Relaxed crystal structures

BaLa2O2 (I4/mmm), relaxed in r2SCAN:
{"group": "I4/mmm", "cell": {"a": 4.23, "c": 18.974}, "sites": [["Ba", "2a", 0, 0, 0], ["La", "4e", 0, 0, 0.309], ["O", "4d", 0, 0.5, 0.25]]}

Ba3Cu2O5 (Immm), relaxed in r2SCAN:
{"group": "Immm", "cell": {"a": 3.806, "b": 4.063, "c": 21.003}, "sites": [["Ba", "2a", 0, 0, 0], ["Ba", "4i", 0, 0, 0.1845], ["Cu", "4i", 0, 0, 0.4065], ["O", "2c", 0.5, 0.5, 0], ["O", "4i", 0, 0, 0.3147], ["O", "4j", 0.5, 0, 0.095]]}

K4BaNb5O15 (C2/m), relaxed in r2SCAN:
{"group": "C2/m", "cell": {"a": 17.051, "b": 5.68, "c": 6.962, "beta": 105.82}, "sites": [["K", "4i", 0.2006, 0, 0.7995], ["K", "4i", 0.4002, 0, 0.5985], ["Ba", "2a", 0, 0, 0], ["Nb", "2c", 0, 0, 0.5], ["Nb", "4i", 0.2015, 0, 0.3035], ["Nb", "4i", 0.3979, 0, 0.0997], ["O", "2b", 0, 0.5, 0], ["O", "4f", 0.25, 0.25, 0.5], ["O", "4i", 0.0993, 0, 0.3971], ["O", "4i", 0.3, 0, 0.2004], ["O", "8j", 0.0498, 0.2481, 0.702], ["O", "8j", 0.1492, 0.2484, 0.0992]]}

K4BaNb5O15 (P4/mmm), relaxed in r2SCAN:
{"group": "P4/mmm", "cell": {"a": 4.01, "c": 20.252}, "sites": [["Ba", "1a", 0, 0, 0], ["K", "2g", 0, 0, 0.2049], ["K", "2g", 0, 0, 0.4016], ["Nb", "2h", 0.5, 0.5, 0.1056], ["Nb", "2h", 0.5, 0.5, 0.3045], ["Nb", "1d", 0.5, 0.5, 0.5], ["O", "1c", 0.5, 0.5, 0], ["O", "2h", 0.5, 0.5, 0.1987], ["O", "2h", 0.5, 0.5, 0.3997], ["O", "4i", 0, 0.5, 0.0987], ["O", "4i", 0, 0.5, 0.3003], ["O", "2e", 0, 0.5, 0.5]]}

KNbO3 (Pm-3m), relaxed in r2SCAN:
{"group": "Pm-3m", "cell": {"a": 3.996}, "sites": [["K", "1a", 0, 0, 0], ["Nb", "1b", 0.5, 0.5, 0.5], ["O", "3c", 0, 0.5, 0.5]]}
